Relaxed structures: P63/mmc C(0001) on Fm-3m CdF2(111)

7 cells of C(0001) on 3 of CdF2(111), with [5-4-10] along [1-21]; the film is strained by +1.4% and +1.4% in the plane and +0.4% along its normal. The learned potential PET-MAD placed the film on the substrate, for up to three pairs of terminations. DFT then relaxed up to 6 Å on each side of the interface, with the rest of the substrate held and the rest of the film rigid, and the same atoms of each slab alone.

The interface (C56Cd18F36), relaxed in r2SCAN+rVV10:
110
Lattice="0 6.5872 0 -5.7047 -3.2936 0 0 0 44.8" pbc="T T F"
F -5.703 -3.29 7.177
F -3.802 0.004 7.177
F -1.9 3.297 7.177
Cd -3.8 -2.193 7.955
Cd -5.701 1.1 7.955
Cd -1.898 1.1 7.955
F -5.703 -1.096 8.751
F -1.899 -1.096 8.751
F -3.801 2.197 8.751
F -3.802 -2.195 10.294
F -5.704 1.099 10.294
F -1.901 1.099 10.294
Cd -5.704 -1.098 11.057
Cd -1.901 -1.098 11.057
Cd -3.803 2.196 11.057
F -3.804 0 11.84
F 0 0 11.84
F -1.902 3.293 11.84
F -1.902 -1.098 13.379
F -3.803 2.196 13.379
F 0 2.196 13.379
Cd -3.803 0 14.155
Cd 0 0 14.155
Cd -1.902 3.294 14.155
F -3.803 -2.196 14.931
F -1.902 1.098 14.931
F 0 4.391 14.931
F -3.803 0 16.484
F 0 0 16.484
F -1.902 3.294 16.484
Cd -3.803 -2.196 17.26
Cd -1.902 1.098 17.26
Cd 0 4.392 17.26
F -1.902 -1.098 18.037
F -3.803 2.196 18.037
F 0 2.196 18.037
F -1.896 1.093 19.582
F -3.804 4.384 19.583
F 0 4.39 19.583
Cd -5.701 -1.1 20.361
Cd -3.799 2.19 20.361
Cd -1.901 5.485 20.362
F -3.799 -0.003 21.143
F -5.7 3.289 21.143
F -1.897 3.286 21.14
F -5.698 -1.1 22.684
F -1.892 -1.093 22.688
F -3.8 2.192 22.685
Cd -3.798 -0.001 23.469
Cd -5.698 3.294 23.468
Cd -1.896 3.294 23.468
F -5.703 1.099 24.222
F -1.892 1.1 24.218
F -3.801 4.389 24.224
C -3.291 -1.641 27.147
C -4.921 0.243 27.145
C -1.12 0.241 27.148
C -2.476 0.714 27.147
C -0.031 1.181 27.146
C -2.75 2.123 27.143
C -0.302 2.593 27.137
C -1.661 3.064 27.134
C -4.379 4.006 27.149
C -1.934 4.476 27.142
C -0.847 5.42 27.148
C -3.562 -0.229 27.151
C -5.196 1.653 27.15
C -4.108 2.594 27.154
C -3.302 -1.643 30.541
C -4.659 -1.17 30.543
C -2.215 -0.701 30.543
C -4.933 0.241 30.539
C -2.486 0.71 30.539
C -3.843 1.181 30.542
C -0.042 1.181 30.539
C -1.4 1.653 30.541
C -4.118 2.591 30.539
C -5.475 3.063 30.543
C -1.674 3.062 30.539
C -3.031 3.534 30.543
C -0.587 4.004 30.542
C -0.858 5.415 30.54
C -5.675 -2.114 33.904
C -3.23 -1.643 33.904
C -3.502 -0.232 33.905
C -4.86 0.239 33.904
C -1.057 0.239 33.905
C -2.415 0.709 33.904
C -5.132 1.65 33.905
C -2.687 2.121 33.905
C -4.045 2.591 33.904
C -0.242 2.591 33.905
C -1.6 3.062 33.904
C -4.317 4.003 33.905
C -1.872 4.473 33.905
C -0.785 5.415 33.904
C -5.665 -2.11 37.42
C -3.22 -1.639 37.42
C -4.578 -1.169 37.42
C -2.133 -0.698 37.42
C -4.85 0.243 37.42
C -2.405 0.713 37.42
C -3.763 1.184 37.42
C -1.318 1.654 37.42
C -4.035 2.595 37.42
C -5.393 3.066 37.42
C -1.59 3.066 37.42
C -2.948 3.536 37.42
C -0.503 4.007 37.42
C -0.775 5.418 37.42

The strained slab of P63/mmc C(0001) alone (C56), relaxed in r2SCAN+rVV10:
56
Lattice="0 6.5872 0 -5.7047 -3.2936 0 0 0 24" pbc="T T F"
C -3.307 -1.622 6.832
C -3.58 -0.212 6.833
C -4.937 0.26 6.835
C -1.135 0.259 6.837
C -2.492 0.731 6.836
C -0.047 1.201 6.837
C -5.21 1.671 6.838
C -2.765 2.141 6.838
C -4.122 2.613 6.838
C -0.32 2.611 6.835
C -1.677 3.083 6.836
C -4.395 4.023 6.835
C -1.95 4.493 6.833
C -0.862 5.436 6.836
C -3.302 -1.622 10.28
C -4.659 -1.151 10.284
C -2.214 -0.679 10.28
C -4.932 0.259 10.283
C -2.487 0.73 10.281
C -3.844 1.201 10.28
C -0.042 1.2 10.283
C -1.399 1.673 10.28
C -4.117 2.612 10.282
C -5.474 3.084 10.283
C -1.672 3.082 10.28
C -3.029 3.555 10.28
C -0.585 4.025 10.283
C -0.858 5.435 10.284
C -3.26 -1.621 13.742
C -3.532 -0.21 13.742
C -4.89 0.261 13.742
C -1.087 0.261 13.742
C -2.445 0.732 13.742
C 0 1.202 13.742
C -5.162 1.672 13.742
C -2.717 2.143 13.742
C -4.075 2.614 13.742
C -0.272 2.614 13.742
C -1.63 3.084 13.742
C -4.347 4.025 13.742
C -1.902 4.496 13.742
C -0.815 5.437 13.742
C -5.695 -2.088 17.258
C -3.25 -1.617 17.258
C -4.608 -1.146 17.258
C -2.163 -0.676 17.258
C -4.88 0.265 17.258
C -2.435 0.736 17.258
C -3.793 1.206 17.258
C -1.348 1.677 17.258
C -4.065 2.618 17.258
C -5.423 3.088 17.258
C -1.62 3.088 17.258
C -2.978 3.559 17.258
C -0.533 4.029 17.258
C -0.805 5.441 17.258
